Relaxed structures from a DFT study of interstitial H in amorphous InGaZnO4 of low density (5.53 g/cm³)

They can include metastable forms and reference structures, such as a clean host or a free molecule. Learned potentials proposed many of the starting structures, and made any amorphous part.

A periodic cell (Ga24HIn24O96Zn24, charge +1), relaxed in r2SCAN:
169
Lattice="13.1141 0 0 0 13.1141 0 0 0 13.1141" pbc="T T T"
In 5.652 0.845 0.037
Ga 7.165 3.413 0.076
O 5.375 3.026 0.319
In 9.385 6.27 0.428
O 11.807 9.838 0.385
O 12.018 0.422 0.522
O 11.437 6.013 0.489
Zn 0.616 10.031 0.591
O 7.675 1.643 0.682
O 2.2 2.301 0.745
O 3.476 5.419 0.654
Ga 4.888 10.096 0.788
Zn 1.918 4.2 0.875
O 6.591 9.241 0.896
O 5.866 11.977 0.896
O 3.83 8.44 0.978
O 8.104 4.622 1.114
In 7.736 11.011 1.087
O 2.342 12.292 1.3
Ga 4.244 6.795 1.622
O 6.062 6.575 1.728
Ga 2.636 0.914 1.845
O 9.778 0.535 1.906
In 10.749 9.136 2.042
O 4.495 1.008 2.116
Zn 4.675 3.111 2.103
O 9.293 7.574 2.148
O 9.458 10.708 2.137
Ga 11.599 0.704 2.294
Zn 12.277 5.806 2.257
Ga 8.324 1.54 2.422
O 1.198 9.768 2.412
O 0.847 4.661 2.476
O 12.315 7.73 2.518
O 4.181 10.597 2.585
Ga 2.325 11.151 2.72
O 11.773 2.47 2.851
Ga 7.58 4.541 2.945
In 7.283 7.817 2.937
H 4.379 9.777 3.095
In 5.46 12.565 3.115
O 6.979 11.132 3.246
O 1.641 1.274 3.308
Zn 0.514 2.79 3.327
O 8.854 3.104 3.26
O 3.367 6.623 3.265
O 6.057 3.672 3.355
O 3.348 3.704 3.498
O 7.159 0.738 3.585
Ga 2.273 5.169 3.583
Ga 0.094 8.903 3.609
O 12.338 12.811 3.591
Ga 10.567 3.425 3.843
O 11.155 5.176 3.801
Zn 9.835 6.632 3.837
O 7.976 6.012 3.92
O 5.467 8.456 3.898
O 11.655 9.905 3.937
Zn 8.831 10.978 3.948
O 2.082 11.642 4.429
O 8.144 9.089 4.517
Ga 4.477 7.132 4.659
Ga 11.547 11.573 4.696
In 6.285 10.088 4.939
In 0.931 0.209 4.982
In 4.78 3.635 5.066
O 5.004 11.79 5.213
O 9.838 11.948 5.229
Ga 6.762 1.119 5.321
O 1.683 5.521 5.277
O 0.486 8.253 5.261
O 4.939 1.557 5.357
O 0.308 2.202 5.389
O 5.146 5.685 5.597
O 10.373 7.278 5.594
O 10.461 3.304 5.7
O 3.435 8.081 5.821
Ga 1.805 7.24 6.022
Zn 3.147 11.624 5.974
O 12.726 11.978 6.069
O 7.17 2.713 6.17
Zn 1.342 3.744 6.154
Zn 8.871 8.417 6.179
In 11.023 5.34 6.33
Zn 11.983 8.181 6.376
O 7.304 12.892 6.502
O 3.127 3.278 6.744
Zn 3.589 1.328 6.759
O 2.149 0.112 6.87
In 12.005 2.17 6.932
O 12.714 4.182 7.025
O 6.053 9.759 6.957
In 8.896 2.95 7.245
In 9.205 12.352 7.249
Zn 4.356 8.875 7.336
O 7.67 7.336 7.428
O 8.935 10.042 7.386
In 5.93 6.01 7.481
In 5.673 11.924 7.517
O 10.151 1.337 7.573
O 3.62 10.669 7.602
O 9.424 4.895 7.687
O 11.909 6.682 7.733
O 11.949 9.483 7.731
Ga 12.574 11.21 7.712
Zn 6.084 2.179 7.773
O 1.593 7.082 7.797
Zn 0.344 5.612 8.134
O 4.958 0.697 8.185
O 5.38 4.025 8.185
O 10.958 11.854 8.406
Ga 8.666 6.249 8.621
O 4.674 7.354 8.573
In 7.364 9.466 8.631
O 12.647 1.168 8.652
Zn 10.382 9.93 8.8
In 3.372 3.779 8.856
O 0.817 11.393 8.939
O 7.551 2.675 8.992
Ga 2.617 10.809 9.121
In 1.437 0.443 9.153
Zn 2.761 7.431 9.21
O 1.525 4.609 9.252
O 6.445 11.22 9.305
O 7.028 5.699 9.403
O 8.69 13.093 9.377
Zn 11.692 7.507 9.456
In 10.817 0.485 9.629
O 2.928 1.945 9.72
O 9.716 7.237 9.694
Ga 6.419 4.039 9.989
O 3.069 12.297 10.034
O 2.409 9.232 10.054
Zn 4.632 0.421 10.184
Zn 5.785 7.107 10.252
O 9.169 9.972 10.314
O 7.052 8.482 10.375
Ga 7.984 1.563 10.467
O 4.62 4.356 10.645
O 11.959 9.107 10.636
Zn 7.761 11.842 10.604
O 12.674 6.323 10.798
Zn 0.605 9.826 10.818
Ga 1.104 5.402 10.861
O 2.588 6.578 10.988
O 6.513 0.551 11.128
Ga 8.737 8.07 11.07
O 0.794 0.866 11.22
O 9.724 1.58 11.211
O 7.401 3.32 11.389
O 11.341 12.335 11.371
In 2.373 2.104 11.786
Ga 3.827 5.412 11.935
O 4.901 7.028 11.936
In 10.555 10.374 11.861
O 1.918 4.207 12.007
O 3.851 0.599 12.116
In 3.067 8.451 12.106
O 7.937 6.682 12.152
O 0.942 11.3 12.189
Zn 2.875 11.983 12.185
Ga 12.958 12.801 12.219
In 12.155 7.653 12.419
O 3.939 10.379 12.366
O 9.999 8.278 12.46
O 0.997 8.505 12.519
O 8.767 11.722 12.467
In 9.931 0.375 12.881
Zn 6.455 7.446 13.088

A periodic cell (Ga24HIn24O96Zn24, charge +1), relaxed in HSE06:
169
Lattice="13.1141 0 0 0 13.1141 0 0 0 13.1141" pbc="T T T"
In 5.66 0.843 0.026
Ga 7.183 3.397 0.088
O 5.404 2.99 0.346
In 9.372 6.276 0.438
O 11.789 9.852 0.387
O 12.004 0.428 0.51
O 11.415 6.026 0.469
O 3.496 5.424 0.637
Zn 0.596 10.029 0.599
O 7.695 1.637 0.686
O 2.221 2.288 0.741
O 6.567 9.29 0.817
Ga 4.872 10.099 0.77
Zn 1.946 4.189 0.865
O 5.88 12.007 0.905
O 3.821 8.436 0.964
O 8.104 4.619 1.125
In 7.728 11.009 1.072
O 2.332 12.293 1.311
Ga 4.252 6.8 1.611
O 6.071 6.623 1.723
O 9.78 0.515 1.897
Ga 2.63 0.908 1.858
In 10.737 9.129 2.026
O 4.481 0.988 2.148
Zn 4.706 3.063 2.136
O 9.425 10.671 2.13
Zn 12.278 5.803 2.226
O 9.284 7.567 2.159
Ga 11.594 0.699 2.285
Ga 8.335 1.517 2.423
O 1.191 9.769 2.419
O 0.865 4.661 2.461
O 12.301 7.734 2.501
O 4.178 10.592 2.57
Ga 2.322 11.146 2.72
O 11.76 2.455 2.861
Ga 7.602 4.507 2.96
In 7.296 7.767 2.991
H 4.381 9.775 3.071
In 5.478 12.556 3.106
O 1.627 1.282 3.308
Zn 0.497 2.792 3.31
O 8.865 3.077 3.264
O 3.387 6.609 3.255
O 6.969 11.118 3.252
O 6.062 3.683 3.383
O 3.355 3.707 3.509
O 7.156 0.738 3.588
Ga 2.28 5.168 3.572
Ga 0.075 8.898 3.598
O 12.333 12.81 3.579
O 11.155 5.163 3.739
Zn 9.858 6.612 3.846
Ga 10.57 3.429 3.852
O 7.996 5.979 3.93
O 5.479 8.441 3.91
O 11.647 9.91 3.914
Zn 8.828 10.948 3.945
O 2.092 11.664 4.418
O 8.127 9.072 4.533
Ga 4.472 7.127 4.659
Ga 11.547 11.573 4.68
In 6.272 10.082 4.933
In 0.926 0.214 4.973
In 4.766 3.652 5.071
O 0.474 8.235 5.242
O 5.016 11.796 5.213
O 9.84 11.928 5.224
Ga 6.781 1.126 5.325
O 1.692 5.523 5.263
O 4.972 1.602 5.412
O 0.296 2.197 5.402
O 5.138 5.687 5.611
O 10.376 7.244 5.618
O 10.468 3.347 5.712
O 3.43 8.079 5.808
Ga 1.803 7.242 6.005
Zn 3.15 11.646 5.97
O 12.727 11.978 6.047
Zn 1.341 3.745 6.144
O 7.223 2.694 6.187
Zn 8.856 8.387 6.191
In 11.009 5.339 6.397
Zn 11.994 8.172 6.394
O 7.316 12.89 6.502
O 2.15 0.125 6.848
Zn 3.587 1.343 6.78
O 3.12 3.289 6.761
In 12.016 2.184 6.948
O 12.718 4.186 7.038
O 6.057 9.768 6.951
In 9.214 12.359 7.233
In 8.913 2.952 7.274
Zn 4.353 8.886 7.321
O 7.656 7.292 7.423
O 8.932 10.03 7.39
In 5.91 6.005 7.494
In 5.684 11.932 7.503
O 10.168 1.35 7.561
O 3.618 10.676 7.601
O 11.945 9.504 7.716
Ga 12.57 11.221 7.69
Zn 6.093 2.189 7.764
O 9.437 4.878 7.752
O 11.92 6.683 7.753
O 1.601 7.091 7.777
Zn 0.366 5.617 8.13
O 4.971 0.694 8.188
O 5.37 4.028 8.195
O 10.956 11.872 8.383
Ga 8.64 6.24 8.643
O 4.662 7.361 8.563
In 7.365 9.492 8.626
O 12.641 1.181 8.668
Zn 10.384 9.946 8.791
In 3.372 3.768 8.866
O 0.818 11.419 8.904
O 7.545 2.684 9.007
Ga 2.601 10.815 9.107
In 1.422 0.446 9.165
Zn 2.746 7.435 9.213
O 1.555 4.64 9.258
O 6.452 11.235 9.287
O 7.005 5.697 9.415
O 8.702 13.11 9.363
Zn 11.674 7.467 9.49
In 10.813 0.483 9.623
O 2.903 1.947 9.718
O 9.702 7.229 9.697
Ga 6.413 4.039 10.001
O 2.393 9.243 10.049
O 3.05 12.297 10.029
Zn 4.629 0.405 10.176
Zn 5.781 7.136 10.238
O 7.074 8.482 10.342
O 9.182 9.977 10.319
Ga 7.99 1.575 10.473
O 11.956 9.095 10.642
Zn 7.764 11.868 10.595
O 4.616 4.352 10.653
O 12.679 6.308 10.821
Zn 0.6 9.813 10.837
Ga 1.108 5.392 10.874
O 2.58 6.586 11.002
O 6.532 0.548 11.133
Ga 8.747 8.081 11.07
O 0.803 0.859 11.229
O 9.728 1.571 11.211
O 7.396 3.32 11.399
O 11.338 12.334 11.358
In 2.373 2.095 11.788
Ga 3.838 5.435 11.924
O 4.897 7.05 11.92
In 10.557 10.376 11.858
O 1.911 4.19 12.004
O 3.864 0.603 12.102
In 3.049 8.455 12.11
O 7.945 6.71 12.165
O 0.924 11.303 12.193
Zn 2.859 11.99 12.172
Ga 12.946 12.802 12.213
In 12.143 7.654 12.415
O 3.909 10.379 12.366
O 10.004 8.29 12.46
O 0.983 8.503 12.524
O 8.779 11.727 12.474
In 9.931 0.372 12.875
Zn 6.452 7.483 13.078

A periodic cell (Ga24HIn24O96Zn24, charge +1), relaxed in r2SCAN:
169
Lattice="13.1141 0 0 0 13.1141 0 0 0 13.1141" pbc="T T T"
Ga 7.246 3.31 0.049
O 5.46 2.977 0.364
In 9.582 6.336 0.423
O 11.785 9.915 0.435
O 11.96 0.514 0.508
O 11.604 6.063 0.469
O 7.849 1.62 0.633
Zn 0.591 10.183 0.622
O 2.111 2.303 0.698
O 3.6 5.347 0.734
O 6.451 9.475 0.68
Zn 1.987 4.198 0.911
O 3.816 8.435 0.889
H 6.418 8.532 0.941
Ga 4.708 10.198 0.881
O 5.918 12.112 0.888
O 7.94 4.728 1.069
In 7.725 11.114 1.14
O 2.166 12.314 1.29
Ga 4.299 6.845 1.584
O 6.163 6.894 1.686
Ga 2.55 0.919 1.814
O 9.776 0.416 1.97
O 4.402 1.04 2.086
Zn 4.686 3.068 2.143
In 10.766 9.163 2.09
O 9.351 7.527 2.189
O 9.391 10.636 2.192
Ga 11.594 0.69 2.301
Zn 12.394 5.84 2.256
Ga 8.354 1.464 2.432
O 1.203 9.797 2.416
O 0.894 4.674 2.481
O 12.291 7.741 2.619
O 4.201 10.782 2.582
Ga 2.394 11.153 2.73
O 11.769 2.457 2.843
Ga 7.635 4.454 2.974
In 5.369 12.565 3.058
O 8.918 3.076 3.16
O 3.426 6.616 3.232
In 7.438 7.644 3.216
O 1.619 1.304 3.314
Zn 0.5 2.817 3.322
O 6.964 11.185 3.268
O 6.038 3.752 3.366
O 7.069 0.799 3.534
O 3.351 3.691 3.533
Ga 2.32 5.18 3.587
Ga 0.12 8.957 3.635
O 12.326 12.811 3.607
Ga 10.601 3.432 3.849
O 11.275 5.141 3.772
Zn 10.034 6.616 3.833
O 8.17 5.848 3.994
O 5.608 8.266 3.988
O 11.655 9.922 3.975
Zn 8.784 10.964 4.008
O 2.033 11.648 4.434
O 8.133 9.12 4.588
Ga 4.457 7.091 4.689
Ga 11.524 11.592 4.719
In 6.11 10.073 4.819
In 0.908 0.219 4.976
In 4.776 3.635 5.104
O 9.815 11.962 5.247
Ga 6.734 1.108 5.3
O 1.698 5.548 5.273
O 0.495 8.299 5.292
O 4.971 11.824 5.264
O 4.918 1.563 5.373
O 0.268 2.214 5.386
O 5.131 5.662 5.645
O 10.378 7.272 5.623
O 10.434 3.344 5.7
O 3.432 8.083 5.82
Ga 1.797 7.261 6.04
Zn 3.102 11.608 5.968
O 7.157 2.719 6.131
Zn 1.316 3.756 6.133
O 12.7 11.982 6.096
Zn 8.885 8.441 6.225
In 11.016 5.342 6.404
Zn 11.983 8.198 6.379
O 7.299 12.927 6.503
O 3.089 3.265 6.734
Zn 3.554 1.307 6.757
O 2.102 0.109 6.885
In 11.978 2.174 6.935
O 6.038 9.748 6.886
O 12.718 4.178 7.069
In 8.859 2.965 7.244
Zn 4.357 8.876 7.33
In 9.176 12.35 7.261
O 8.915 10.045 7.438
In 5.93 6.018 7.516
O 7.674 7.327 7.453
In 5.668 11.909 7.469
O 10.118 1.354 7.572
O 3.588 10.653 7.594
Zn 6.053 2.163 7.732
O 11.951 6.693 7.736
Ga 12.531 11.195 7.725
O 9.434 4.885 7.759
O 1.616 7.108 7.819
O 11.91 9.461 7.782
O 4.933 0.68 8.169
O 5.365 4.025 8.153
Zn 0.369 5.62 8.164
O 10.928 11.854 8.422
O 12.609 1.162 8.642
O 4.711 7.393 8.627
In 7.291 9.408 8.592
Ga 8.667 6.255 8.678
In 3.362 3.759 8.825
Zn 10.329 9.95 8.861
O 7.504 2.648 8.968
O 0.774 11.361 8.968
In 1.396 0.444 9.129
Ga 2.607 10.819 9.112
Zn 2.792 7.463 9.225
O 1.596 4.716 9.302
O 6.418 11.182 9.271
O 7.022 5.663 9.411
Zn 11.739 7.613 9.41
O 8.659 13.069 9.373
In 10.789 0.499 9.627
O 9.747 7.337 9.639
O 2.851 1.944 9.67
Ga 6.382 3.997 9.973
O 3.021 12.314 10.022
O 2.37 9.256 10.061
Zn 4.597 0.419 10.153
Zn 5.801 7.093 10.33
Ga 7.953 1.524 10.425
O 7.088 8.435 10.373
O 9.132 10.02 10.396
O 4.572 4.154 10.641
Zn 7.771 11.763 10.575
O 11.917 9.187 10.654
O 12.772 6.451 10.772
Zn 0.531 9.997 10.75
Ga 1.196 5.534 10.896
O 6.471 0.55 11.1
O 2.742 6.665 11.069
Ga 8.772 8.088 11.076
O 0.742 0.93 11.191
O 9.69 1.602 11.174
O 7.404 3.304 11.364
O 11.302 12.383 11.371
In 2.334 2.152 11.736
In 10.52 10.451 11.93
O 1.997 4.296 12.024
Ga 3.859 5.271 11.965
O 5.21 6.544 12.018
O 8.24 6.47 12.014
O 3.802 0.651 12.077
In 2.96 8.574 12.105
O 0.866 11.385 12.163
Zn 2.779 12.073 12.194
Ga 12.9 12.894 12.212
In 12.187 7.758 12.388
O 3.828 10.478 12.414
O 10.004 8.319 12.503
O 8.76 11.765 12.508
O 0.953 8.629 12.557
In 9.86 0.455 12.895
In 5.612 0.855 13.096
Zn 6.727 6.21 13.104

A periodic cell (Ga24HIn24O96Zn24, charge +1), relaxed in HSE06:
169
Lattice="13.1141 0 0 0 13.1141 0 0 0 13.1141" pbc="T T T"
Ga 7.338 3.306 0.054
O 5.577 2.91 0.433
O 11.611 5.969 0.387
O 11.926 0.57 0.494
In 9.615 6.323 0.465
O 8.048 1.679 0.615
Zn 0.485 10.185 0.631
O 11.685 10.308 0.558
O 2.142 2.297 0.681
O 3.647 5.277 0.717
O 6.38 9.526 0.679
Zn 1.998 4.184 0.897
O 3.744 8.321 0.867
H 6.426 8.581 0.919
Ga 4.59 10.023 0.924
O 6.036 12.294 0.94
O 7.957 4.751 1.077
In 7.704 11.143 1.118
O 2.147 12.351 1.278
Ga 4.326 6.769 1.575
O 6.177 6.949 1.663
Ga 2.525 0.941 1.842
O 9.772 0.328 2.017
In 10.752 9.172 2.009
O 4.346 1.041 2.174
Zn 4.729 3.007 2.196
Zn 12.399 5.848 2.189
O 9.366 7.508 2.198
O 9.235 10.47 2.209
Ga 11.579 0.661 2.304
Ga 8.397 1.446 2.439
O 1.196 9.826 2.411
O 0.909 4.678 2.464
O 12.305 7.773 2.478
O 4.176 10.8 2.541
Ga 2.369 11.191 2.714
O 11.724 2.42 2.878
Ga 7.633 4.454 2.988
In 5.387 12.573 3.013
O 8.904 3.074 3.181
O 3.467 6.559 3.225
In 7.446 7.666 3.209
O 1.539 1.318 3.299
Zn 0.445 2.836 3.311
O 6.921 11.192 3.309
O 6.021 3.806 3.398
O 7.066 0.835 3.52
O 3.341 3.669 3.566
O 11.248 5.143 3.639
Ga 2.321 5.16 3.591
Ga 0.095 8.943 3.574
O 12.32 12.788 3.607
Ga 10.586 3.456 3.851
Zn 10.013 6.591 3.855
O 11.628 9.89 3.938
O 8.14 5.866 3.99
O 5.602 8.268 3.976
Zn 8.756 10.928 4.018
O 2.062 11.715 4.412
O 8.09 9.101 4.625
Ga 4.47 7.08 4.682
Ga 11.523 11.554 4.697
In 6.076 10.068 4.828
In 0.882 0.225 4.972
In 4.752 3.661 5.123
O 0.472 8.261 5.224
O 9.822 11.914 5.25
Ga 6.772 1.128 5.288
O 1.698 5.545 5.269
O 4.958 11.814 5.315
O 0.254 2.213 5.413
O 4.973 1.619 5.454
O 10.365 7.241 5.644
O 10.448 3.424 5.71
O 5.125 5.673 5.681
O 3.424 8.075 5.785
Ga 1.788 7.268 6.013
Zn 3.082 11.614 5.982
O 7.233 2.709 6.137
Zn 1.318 3.755 6.145
O 12.719 11.914 6.064
Zn 8.856 8.414 6.241
Zn 11.981 8.21 6.342
In 11.002 5.353 6.492
O 7.314 12.929 6.488
O 3.091 3.26 6.746
Zn 3.553 1.301 6.766
O 2.087 0.117 6.884
O 6.016 9.733 6.892
In 11.992 2.203 6.963
O 12.728 4.186 7.11
In 9.18 12.359 7.24
In 8.885 2.985 7.273
Zn 4.327 8.864 7.31
In 5.685 11.915 7.446
In 5.923 6.02 7.545
O 7.671 7.3 7.483
O 8.889 10.036 7.461
O 10.142 1.38 7.557
O 3.541 10.62 7.601
Zn 6.072 2.164 7.701
O 11.989 6.716 7.706
Ga 12.518 11.179 7.704
O 9.449 4.883 7.843
O 1.625 7.167 7.796
O 11.885 9.45 7.784
O 4.949 0.672 8.17
O 5.376 4.027 8.155
Zn 0.405 5.654 8.161
O 10.925 11.863 8.387
O 12.613 1.158 8.648
O 4.711 7.403 8.641
In 7.258 9.405 8.584
Ga 8.659 6.261 8.735
In 3.393 3.72 8.824
Zn 10.296 9.987 8.861
O 7.504 2.652 8.969
O 0.752 11.351 8.957
In 1.384 0.433 9.14
Ga 2.59 10.798 9.121
Zn 2.787 7.46 9.236
O 1.695 4.772 9.256
Zn 11.756 7.68 9.34
O 6.427 11.191 9.251
O 8.679 13.07 9.342
O 7.017 5.657 9.436
In 10.798 0.496 9.615
O 2.826 1.933 9.667
O 9.778 7.335 9.661
Ga 6.389 3.988 9.981
O 2.993 12.296 10.023
Zn 4.58 0.392 10.127
O 2.309 9.252 10.089
Zn 5.829 7.123 10.345
Ga 7.979 1.532 10.406
O 7.149 8.433 10.358
O 9.177 10.016 10.457
O 4.581 4.103 10.648
Zn 7.779 11.787 10.565
O 12.817 6.4 10.668
O 11.935 9.174 10.665
Zn 0.471 10.105 10.699
Ga 1.237 5.494 10.868
O 6.503 0.555 11.076
O 9.708 1.594 11.144
O 2.746 6.665 11.1
Ga 8.844 8.126 11.098
O 0.751 0.914 11.205
O 11.326 12.396 11.329
O 7.423 3.311 11.367
In 2.337 2.124 11.733
O 2.01 4.268 12.002
Ga 3.883 5.253 11.951
O 5.259 6.475 12.001
In 10.554 10.494 11.956
O 3.823 0.639 12.053
O 8.296 6.56 12.066
In 2.806 8.568 12.126
O 0.848 11.386 12.167
Ga 12.881 12.902 12.229
In 12.187 7.619 12.271
Zn 2.769 12.069 12.251
O 3.743 10.423 12.475
O 8.768 11.798 12.508
O 10.136 8.327 12.556
O 0.838 8.567 12.671
In 9.846 0.49 12.902
In 5.64 0.883 13.023
Zn 6.765 6.215 13.105

A periodic cell (Ga24HIn24O96Zn24, charge -1), relaxed in r2SCAN:
169
Lattice="13.1141 0 0 0 13.1141 0 0 0 13.1141" pbc="T T T"
Ga 7.229 3.47 0.015
Zn 6.421 7.52 0.042
O 5.425 3.099 0.224
H 0.872 5.855 0.323
O 12.003 0.582 0.471
In 9.517 6.317 0.508
O 7.752 1.741 0.622
Zn 0.536 10.187 0.588
O 11.76 10.584 0.576
O 3.588 5.241 0.717
O 11.38 5.544 0.719
O 2.087 2.44 0.759
Zn 1.72 4.39 0.78
O 6.009 12.255 0.891
O 8.108 4.721 1.041
O 3.726 8.268 1.046
O 6.478 9.282 1.009
Ga 4.697 9.905 1.085
In 7.665 11.06 1.065
O 2.196 12.389 1.289
O 6.105 6.554 1.749
Ga 4.275 6.656 1.68
Ga 2.561 1.012 1.819
In 10.779 9.169 1.813
O 9.746 0.478 1.892
Zn 4.604 3.227 1.984
O 4.41 1.139 2.057
O 9.293 10.532 2.146
O 9.351 7.577 2.233
O 12.436 7.714 2.219
Ga 11.57 0.692 2.257
O 1.255 9.806 2.348
Ga 8.329 1.559 2.372
Zn 12.286 5.713 2.438
O 4.203 10.819 2.625
O 0.815 4.6 2.653
Ga 2.384 11.204 2.714
O 11.718 2.438 2.909
Ga 7.573 4.589 2.861
In 5.415 12.636 2.945
In 7.329 7.824 2.975
O 8.851 3.145 3.199
O 6.04 3.73 3.236
O 1.605 1.289 3.326
O 3.367 6.519 3.303
O 6.923 11.214 3.286
Zn 0.459 2.781 3.38
O 7.119 0.807 3.522
O 3.372 3.648 3.542
Ga 0.122 8.874 3.456
O 12.306 12.778 3.536
Ga 2.278 5.078 3.678
O 11.68 9.846 3.81
Ga 10.529 3.422 3.878
O 7.989 5.986 3.934
Zn 9.829 6.642 3.896
O 5.5 8.308 3.896
O 11.158 5.175 3.98
Zn 8.756 10.908 3.959
O 2.012 11.614 4.442
O 8.031 9.117 4.583
Ga 11.541 11.502 4.62
Ga 4.478 7.061 4.676
In 6.023 10.092 4.783
In 0.894 0.201 4.96
In 4.875 3.595 5.007
O 0.439 8.091 5.085
O 9.84 11.832 5.221
Ga 6.775 1.062 5.286
O 4.95 11.839 5.345
O 4.959 1.54 5.359
O 0.295 2.201 5.426
O 1.735 5.481 5.384
O 5.164 5.627 5.618
O 10.354 7.281 5.642
O 10.44 3.271 5.731
O 3.433 8.05 5.803
Ga 1.791 7.249 5.993
Zn 3.084 11.614 5.992
O 12.649 12.057 6.023
O 7.176 2.691 6.114
Zn 1.345 3.707 6.231
Zn 8.878 8.473 6.176
Zn 12.016 8.14 6.345
In 11.014 5.336 6.374
O 7.351 12.901 6.507
Zn 3.581 1.302 6.733
O 3.128 3.234 6.785
O 2.119 0.115 6.871
In 11.989 2.155 6.947
O 6.009 9.722 6.862
O 12.7 4.188 7.079
In 8.884 2.917 7.228
In 9.233 12.286 7.249
Zn 4.319 8.861 7.325
O 7.695 7.321 7.436
In 5.951 5.996 7.484
O 11.938 9.572 7.496
O 8.996 9.995 7.507
In 5.673 11.912 7.46
O 10.144 1.306 7.583
O 3.57 10.627 7.62
Zn 6.082 2.145 7.719
O 9.408 4.871 7.708
Ga 12.583 11.25 7.652
O 11.854 6.707 7.825
O 1.515 7.257 7.776
Zn 0.347 5.693 8.1
O 4.952 0.678 8.162
O 5.428 4.003 8.154
O 10.975 11.841 8.425
In 7.281 9.416 8.51
Ga 8.682 6.243 8.645
O 4.642 7.319 8.556
O 12.649 1.183 8.666
O 7.555 2.635 8.949
In 3.415 3.755 8.857
Zn 10.52 9.892 8.867
O 0.825 11.43 8.88
Ga 2.592 10.806 9.146
In 1.438 0.44 9.166
O 1.639 4.776 9.167
Zn 2.722 7.441 9.209
O 6.485 11.2 9.25
O 7.041 5.703 9.418
O 8.694 13.043 9.379
In 10.825 0.47 9.633
O 2.932 1.938 9.729
Zn 11.695 7.414 9.66
O 9.713 7.146 9.821
Ga 6.45 4.017 9.941
O 2.399 9.236 10.1
O 3.075 12.284 10.061
Zn 4.598 0.441 10.162
Zn 5.71 7.075 10.252
O 7.001 8.443 10.26
O 11.908 9.283 10.33
Ga 7.997 1.531 10.423
O 9.231 9.884 10.511
O 4.68 4.396 10.588
Zn 7.784 11.79 10.606
Ga 1.205 5.407 10.842
Zn 0.558 9.791 10.829
O 12.736 6.267 10.901
O 2.642 6.628 11.037
Ga 8.68 8.165 10.993
O 6.464 0.629 11.057
O 0.766 0.9 11.214
O 9.72 1.574 11.18
O 7.479 3.371 11.331
O 11.339 12.348 11.357
In 2.36 2.083 11.821
O 2.135 4.189 11.861
In 10.763 10.286 11.898
Ga 3.88 5.334 11.974
O 4.963 6.958 11.988
O 3.834 0.611 12.139
O 0.952 11.344 12.114
In 2.997 8.456 12.17
Ga 12.939 12.824 12.235
Zn 2.89 11.981 12.297
O 8.117 7.128 12.374
O 8.706 11.745 12.438
O 0.897 8.62 12.516
O 3.88 10.337 12.59
In 9.924 0.335 12.847
O 10.683 8.176 12.838
In 12.575 7.096 12.917
In 5.68 0.963 13.082
